Relaxed structures: P-3m1 TiSe2(0001) on Pnma CuSbS2(001)

10 cells of TiSe2(0001) on 5 of CuSbS2(001), with [14-50] along [120]; the film is strained by +4.5% and +0.1% in the plane and −1.0% along its normal. The learned potential PET-MAD placed the film on the substrate, for up to three pairs of terminations. DFT then relaxed up to 6 Å on each side of the interface, with the rest of the substrate held and the rest of the film rigid, and the same atoms of each slab alone.

The interface (40 Cu, 80 S, 40 Sb, 40 Se and 20 Ti atoms), relaxed in r2SCAN+rVV10:
220
Lattice="-7.5376 6.0424 0 -3.7688 -12.0849 0 0 0 51.84" pbc="T T F"
Sb -6.59 -7.59 6.553
Sb -2.821 -7.59 6.553
Sb -6.59 -1.548 6.553
Sb -2.821 -1.548 6.553
Sb -6.59 4.495 6.553
S -10.359 -5.261 6.933
S -6.591 -5.261 6.933
S -2.822 -5.261 6.933
S -6.591 0.781 6.933
S -2.822 0.781 6.933
Cu -4.704 -10.59 8
Cu -8.473 -4.547 8
Cu -4.704 -4.547 8
Cu -8.473 1.495 8
Cu -4.704 1.495 8
S -4.707 -8.328 8.13
S -8.476 -2.286 8.13
S -4.707 -2.286 8.13
S -0.938 -2.286 8.13
S -4.707 3.757 8.13
S -4.715 -11.32 10.166
S -8.484 -5.277 10.166
S -4.715 -5.277 10.166
S -8.484 0.765 10.166
S -4.715 0.765 10.166
Cu -8.481 -7.557 10.265
Cu -4.712 -7.557 10.265
Cu -8.481 -1.514 10.265
Cu -4.712 -1.514 10.265
Cu -0.943 -1.514 10.265
S -6.595 -8.311 11.324
S -2.827 -8.311 11.324
S -6.595 -2.269 11.324
S -2.827 -2.269 11.324
S -6.595 3.773 11.324
Sb -10.364 -4.672 11.808
Sb -6.595 -4.672 11.808
Sb -2.827 -4.672 11.808
Sb -6.595 1.37 11.808
Sb -2.827 1.37 11.808
Sb -8.48 -7.413 13.641
Sb -4.711 -7.413 13.641
Sb -8.48 -1.37 13.641
Sb -4.711 -1.37 13.641
Sb -0.942 -1.37 13.641
S -4.711 -9.816 14.125
S -8.48 -3.774 14.125
S -4.711 -3.774 14.125
S -8.48 2.269 14.125
S -4.711 2.269 14.125
Cu -10.364 -4.528 15.209
Cu -6.595 -4.528 15.209
Cu -2.827 -4.528 15.209
Cu -6.595 1.515 15.209
Cu -2.827 1.515 15.209
S -6.595 -6.801 15.295
S -2.827 -6.801 15.295
S -6.595 -0.758 15.295
S -2.827 -0.758 15.295
S -6.595 5.284 15.295
Cu -6.595 -7.549 17.448
Cu -2.827 -7.549 17.448
S -10.364 -3.78 17.361
S -6.595 -3.78 17.361
S -2.827 -3.78 17.361
Cu -6.595 -1.506 17.448
Cu -2.827 -1.506 17.448
S -6.595 2.263 17.361
S -2.827 2.263 17.361
Cu -6.595 4.536 17.448
S -8.48 -6.795 18.531
S -4.711 -6.795 18.531
S -8.48 -0.752 18.531
S -4.711 -0.752 18.531
S -0.942 -0.752 18.531
Sb -4.711 -10.434 19.015
Sb -8.48 -4.391 19.015
Sb -4.711 -4.391 19.015
Sb -8.48 1.651 19.015
Sb -4.711 1.651 19.015
Sb -6.595 -7.694 20.849
Sb -2.827 -7.694 20.849
Sb -6.595 -1.651 20.849
Sb -2.827 -1.651 20.849
Sb -6.595 4.391 20.849
S -10.364 -5.29 21.333
S -6.595 -5.29 21.333
S -2.827 -5.29 21.333
S -6.595 0.752 21.333
S -2.827 0.752 21.333
Cu -4.711 -10.579 22.416
Cu -8.48 -4.536 22.416
Cu -4.711 -4.536 22.416
Cu -8.48 1.506 22.416
Cu -4.711 1.506 22.416
S -8.48 -8.305 22.503
S -4.711 -8.305 22.503
S -8.48 -2.263 22.503
S -4.711 -2.263 22.503
S -0.942 -2.263 22.503
S -4.711 -11.327 24.569
S -8.48 -5.284 24.569
S -4.711 -5.284 24.569
S -8.48 0.758 24.569
S -4.711 0.758 24.569
Cu -8.48 -7.557 24.655
Cu -4.711 -7.557 24.655
Cu -8.48 -1.515 24.655
Cu -4.711 -1.515 24.655
Cu -0.942 -1.515 24.655
S -6.595 -8.311 25.739
S -2.827 -8.311 25.739
S -6.595 -2.269 25.739
S -2.827 -2.269 25.739
S -6.595 3.773 25.739
Sb -10.364 -4.672 26.223
Sb -6.595 -4.672 26.223
Sb -2.827 -4.672 26.223
Sb -6.595 1.37 26.223
Sb -2.827 1.37 26.223
Sb -8.48 -7.413 28.056
Sb -4.711 -7.413 28.056
Sb -8.48 -1.37 28.056
Sb -4.711 -1.37 28.056
Sb -0.942 -1.37 28.056
S -4.711 -9.816 28.54
S -8.48 -3.774 28.54
S -4.711 -3.774 28.54
S -8.48 2.269 28.54
S -4.711 2.269 28.54
Cu -2.827 -4.52 29.65
Cu -6.597 1.506 29.62
Cu -2.823 1.512 29.633
S -10.37 -6.788 29.695
S -6.59 -6.78 29.695
S -2.834 -6.794 29.705
Cu -10.363 -4.515 29.652
Cu -6.591 -4.504 29.666
S -6.591 -0.763 29.705
S -2.829 -0.759 29.71
S -6.569 -9.742 31.733
S -6.671 2.339 31.712
S -10.351 -3.722 31.772
S -6.553 -3.715 31.795
S -2.816 -3.702 31.758
Cu -6.543 -7.477 31.854
Cu -2.847 -7.502 31.873
Cu -6.563 -1.447 31.881
Cu -2.82 -1.431 31.896
Cu -6.632 4.602 31.865
S -8.467 -6.811 32.815
S -4.7 -6.787 32.947
S -8.48 -0.798 32.87
S -4.704 -0.702 32.918
S -0.942 -0.746 32.949
Sb -8.455 -4.487 33.337
Sb -8.499 1.533 33.327
Sb -4.746 1.659 33.262
Sb -4.71 -10.481 33.356
Sb -4.666 -4.442 33.387
Se -5.539 -7.927 36.423
Se -2.875 -5.475 36.355
Se -6.308 -4.292 36.383
Se -9.702 -3.08 36.413
Se -3.608 -1.85 36.399
Se -7.008 -0.637 36.385
Se -8.924 -6.709 36.462
Se -0.985 0.539 36.502
Se -4.352 1.755 36.511
Se -7.74 2.998 36.454
Ti -4.91 -5.892 37.865
Ti -8.335 -4.686 37.935
Ti -2.265 -3.471 37.899
Ti -5.643 -2.249 37.872
Ti -9.036 -1.068 37.877
Ti -6.419 1.351 37.938
Ti -4.182 -9.484 37.968
Ti -7.545 -8.273 37.978
Ti -3.013 0.123 37.975
Ti -7.154 4.984 37.997
Se -6.182 -9.916 39.446
Se -3.534 -7.462 39.378
Se -6.917 -6.26 39.405
Se -10.325 -5.064 39.441
Se -4.309 -3.883 39.352
Se -7.688 -2.653 39.361
Se -1.663 -1.489 39.439
Se -5.065 -0.283 39.413
Se -8.463 0.944 39.38
Se -5.8 3.357 39.447
Se -5.598 -7.903 42.427
Se -8.99 -6.694 42.427
Se -2.96 -5.486 42.427
Se -6.352 -4.277 42.427
Se -9.744 -3.069 42.427
Se -3.714 -1.86 42.427
Se -7.106 -0.652 42.427
Se -1.076 0.557 42.427
Se -4.468 1.765 42.427
Se -7.86 2.974 42.427
Ti -4.231 -9.527 43.918
Ti -7.623 -8.318 43.918
Ti -4.985 -5.901 43.918
Ti -8.377 -4.693 43.918
Ti -2.347 -3.484 43.918
Ti -5.739 -2.276 43.918
Ti -9.13 -1.067 43.918
Ti -3.1 0.141 43.918
Ti -6.492 1.35 43.918
Ti -7.246 4.975 43.918
Se -6.261 -9.92 45.405
Se -3.623 -7.503 45.405
Se -7.015 -6.294 45.405
Se -10.407 -5.086 45.405
Se -4.377 -3.877 45.405
Se -7.769 -2.669 45.405
Se -1.738 -1.46 45.405
Se -5.13 -0.252 45.405
Se -8.522 0.957 45.405
Se -5.884 3.374 45.405

The strained slab of P-3m1 TiSe2(0001) alone (40 Se and 20 Ti atoms), relaxed in r2SCAN+rVV10:
60
Lattice="-7.5376 6.0424 0 -3.7688 -12.0849 0 0 0 22.4" pbc="T T F"
Se -5.509 -7.901 6.641
Se -8.901 -6.693 6.64
Se -2.871 -5.484 6.641
Se -6.263 -4.276 6.641
Se -9.655 -3.067 6.641
Se -3.624 -1.859 6.641
Se -7.017 -0.651 6.64
Se -0.986 0.558 6.641
Se -4.378 1.767 6.64
Se -7.771 2.975 6.641
Ti -4.138 -9.5 8.131
Ti -7.528 -8.294 8.132
Ti -4.89 -5.873 8.132
Ti -8.281 -4.668 8.131
Ti -2.251 -3.461 8.133
Ti -5.645 -2.247 8.13
Ti -9.036 -1.043 8.131
Ti -3.006 0.165 8.13
Ti -6.398 1.378 8.129
Ti -7.152 5.003 8.131
Se -6.172 -9.914 9.616
Se -3.533 -7.497 9.616
Se -6.926 -6.288 9.617
Se -10.317 -5.08 9.616
Se -4.287 -3.872 9.616
Se -7.679 -2.662 9.616
Se -1.649 -1.454 9.617
Se -5.041 -0.246 9.616
Se -8.433 0.963 9.617
Se -5.794 3.379 9.616
Se -5.572 -7.902 12.669
Se -8.964 -6.694 12.669
Se -2.934 -5.485 12.669
Se -6.326 -4.277 12.669
Se -9.718 -3.068 12.669
Se -3.688 -1.86 12.669
Se -7.08 -0.651 12.669
Se -1.05 0.557 12.669
Se -4.442 1.766 12.669
Se -7.834 2.974 12.669
Ti -4.205 -9.526 14.16
Ti -7.597 -8.318 14.16
Ti -4.959 -5.901 14.16
Ti -8.351 -4.692 14.16
Ti -2.321 -3.484 14.16
Ti -5.713 -2.275 14.16
Ti -9.104 -1.067 14.16
Ti -3.074 0.142 14.16
Ti -6.466 1.35 14.16
Ti -7.22 4.976 14.16
Se -6.235 -9.919 15.646
Se -3.597 -7.502 15.646
Se -6.989 -6.294 15.646
Se -10.381 -5.085 15.646
Se -4.351 -3.877 15.646
Se -7.742 -2.668 15.646
Se -1.712 -1.46 15.646
Se -5.104 -0.251 15.646
Se -8.496 0.957 15.646
Se -5.858 3.374 15.646

The interface (40 Cu, 80 S, 40 Sb, 40 Se and 20 Ti atoms), relaxed in r2SCAN+rVV10:
220
Lattice="-7.5376 6.0424 0 -3.7688 -12.0849 0 0 0 51.84" pbc="T T F"
S -6.596 -9.741 6.603
S -10.365 -3.698 6.603
S -6.596 -3.698 6.603
S -2.828 -3.698 6.603
S -6.596 2.344 6.603
Cu -6.593 -7.637 7.268
Cu -2.824 -7.637 7.268
Cu -6.593 -1.595 7.268
Cu -2.824 -1.595 7.268
Cu -6.593 4.447 7.268
S -8.477 -6.613 7.694
S -4.709 -6.613 7.694
S -8.477 -0.571 7.694
S -4.709 -0.571 7.694
S -0.94 -0.571 7.694
Sb -4.711 -10.276 8.245
Sb -8.48 -4.234 8.245
Sb -4.711 -4.234 8.245
Sb -8.48 1.808 8.245
Sb -4.711 1.808 8.245
Sb -6.598 -7.644 10.227
Sb -2.829 -7.644 10.227
Sb -6.598 -1.601 10.227
Sb -2.829 -1.601 10.227
Sb -6.598 4.441 10.227
S -10.364 -5.255 10.687
S -6.596 -5.255 10.687
S -2.827 -5.255 10.687
S -6.596 0.787 10.687
S -2.827 0.787 10.687
Cu -4.711 -10.579 11.753
S -8.48 -8.305 11.839
S -4.711 -8.305 11.839
Cu -8.48 -4.536 11.753
Cu -4.711 -4.536 11.753
S -8.48 -2.263 11.839
S -4.711 -2.263 11.839
S -0.942 -2.263 11.839
Cu -8.48 1.506 11.753
Cu -4.711 1.506 11.753
S -4.711 -11.327 13.906
S -8.48 -5.284 13.906
S -4.711 -5.284 13.906
S -8.48 0.758 13.906
S -4.711 0.758 13.906
Cu -8.48 -7.557 13.992
Cu -4.711 -7.557 13.992
Cu -8.48 -1.515 13.992
Cu -4.711 -1.515 13.992
Cu -0.942 -1.515 13.992
S -6.595 -8.311 15.076
S -2.827 -8.311 15.076
S -6.595 -2.269 15.076
S -2.827 -2.269 15.076
S -6.595 3.773 15.076
Sb -10.364 -4.672 15.56
Sb -6.595 -4.672 15.56
Sb -2.827 -4.672 15.56
Sb -6.595 1.37 15.56
Sb -2.827 1.37 15.56
Sb -8.48 -7.413 17.393
Sb -4.711 -7.413 17.393
Sb -8.48 -1.37 17.393
Sb -4.711 -1.37 17.393
Sb -0.942 -1.37 17.393
S -4.711 -9.816 17.877
S -8.48 -3.774 17.877
S -4.711 -3.774 17.877
S -8.48 2.269 17.877
S -4.711 2.269 17.877
S -6.595 -6.801 19.047
S -2.827 -6.801 19.047
Cu -10.364 -4.528 18.961
Cu -6.595 -4.528 18.961
Cu -2.827 -4.528 18.961
S -6.595 -0.758 19.047
S -2.827 -0.758 19.047
Cu -6.595 1.515 18.961
Cu -2.827 1.515 18.961
S -6.595 5.284 19.047
S -10.364 -3.78 21.113
S -6.595 -3.78 21.113
S -2.827 -3.78 21.113
S -6.595 2.263 21.113
S -2.827 2.263 21.113
Cu -6.595 -7.549 21.2
Cu -2.827 -7.549 21.2
Cu -6.595 -1.506 21.2
Cu -2.827 -1.506 21.2
Cu -6.595 4.536 21.2
S -8.48 -6.795 22.283
S -4.711 -6.795 22.283
S -8.48 -0.752 22.283
S -4.711 -0.752 22.283
S -0.942 -0.752 22.283
Sb -4.711 -10.434 22.767
Sb -8.48 -4.391 22.767
Sb -4.711 -4.391 22.767
Sb -8.48 1.651 22.767
Sb -4.711 1.651 22.767
Sb -6.595 -7.694 24.601
Sb -2.827 -7.694 24.601
Sb -6.595 -1.651 24.601
Sb -2.827 -1.651 24.601
Sb -6.595 4.391 24.601
S -10.364 -5.29 25.085
S -6.595 -5.29 25.085
S -2.827 -5.29 25.085
S -6.595 0.752 25.085
S -2.827 0.752 25.085
Cu -4.711 -10.579 26.168
Cu -8.48 -4.536 26.168
Cu -4.711 -4.536 26.168
Cu -8.48 1.506 26.168
Cu -4.711 1.506 26.168
S -8.48 -8.305 26.255
S -4.711 -8.305 26.255
S -8.48 -2.263 26.255
S -4.711 -2.263 26.255
S -0.942 -2.263 26.255
S -4.711 -11.327 28.321
S -8.48 -5.284 28.321
S -4.711 -5.284 28.321
S -8.48 0.758 28.321
S -4.711 0.758 28.321
Cu -8.48 -7.557 28.407
Cu -4.711 -7.557 28.407
Cu -8.48 -1.515 28.407
Cu -4.711 -1.515 28.407
Cu -0.942 -1.515 28.407
S -6.582 -8.27 29.492
S -2.832 -8.28 29.492
S -2.83 -2.27 29.457
S -6.594 -2.241 29.461
S -6.598 3.797 29.46
Sb -2.831 -4.663 29.911
Sb -10.356 -4.626 29.905
Sb -2.842 1.433 29.944
Sb -6.597 1.424 29.982
Sb -6.585 -4.595 30.056
Sb -8.484 -7.22 31.821
Sb -8.457 -1.254 31.847
Sb -4.691 -1.296 31.836
Sb -0.956 -1.239 31.791
Sb -4.711 -7.327 32.018
S -4.706 2.448 32.326
S -8.332 -3.64 32.421
S -8.496 2.433 32.422
S -4.879 -3.662 32.484
Cu -10.303 -4.541 32.798
Cu -2.911 -4.541 32.86
Cu -2.807 1.46 32.854
S -4.687 -9.548 32.989
Cu -6.584 1.501 32.983
S -10.397 -6.708 33.398
S -6.544 -0.668 33.435
S -2.815 -0.693 33.429
S -2.743 -6.675 33.494
S -6.682 -6.649 33.51
Cu -6.64 -4.387 33.814
Se -6.714 -4.044 36.26
Se -10.116 -2.839 36.343
Se -1.425 0.799 36.344
Se -4.833 1.997 36.326
Se -8.229 3.226 36.332
Se -5.93 -7.688 36.404
Se -9.321 -6.449 36.388
Se -3.343 -5.217 36.38
Se -4.104 -1.606 36.363
Se -7.517 -0.381 36.4
Ti -6.575 -9.68 37.844
Ti -10.709 -4.832 37.848
Ti -4.694 -3.596 37.842
Ti -8.121 -2.401 37.828
Ti -2.07 -1.181 37.838
Ti -5.474 0.018 37.841
Ti -6.223 3.626 37.833
Ti -3.948 -7.253 37.876
Ti -7.324 -6.074 37.865
Ti -8.864 1.24 37.854
Se -4.533 -9.289 39.342
Se -7.936 -8.079 39.323
Se -5.301 -5.621 39.332
Se -8.663 -4.428 39.319
Se -2.675 -3.202 39.329
Se -6.076 -2.024 39.309
Se -9.446 -0.808 39.336
Se -3.421 0.396 39.33
Se -6.81 1.624 39.334
Se -7.56 5.227 39.322
Se -5.896 -7.643 42.352
Se -9.288 -6.434 42.352
Se -3.258 -5.226 42.352
Se -6.65 -4.017 42.352
Se -10.041 -2.809 42.352
Se -4.011 -1.6 42.352
Se -7.403 -0.392 42.352
Se -1.373 0.817 42.352
Se -4.765 2.025 42.352
Se -8.157 3.234 42.352
Ti -6.509 -9.644 43.843
Ti -3.871 -7.227 43.843
Ti -7.263 -6.018 43.843
Ti -10.655 -4.81 43.843
Ti -4.625 -3.602 43.843
Ti -8.017 -2.393 43.843
Ti -1.987 -1.185 43.843
Ti -5.379 0.024 43.843
Ti -8.771 1.232 43.843
Ti -6.133 3.649 43.843
Se -4.479 -9.251 45.33
Se -7.872 -8.043 45.33
Se -5.233 -5.626 45.33
Se -8.625 -4.417 45.33
Se -2.595 -3.209 45.33
Se -5.987 -2 45.33
Se -9.379 -0.792 45.33
Se -3.349 0.417 45.33
Se -6.741 1.625 45.33
Se -7.495 5.251 45.33
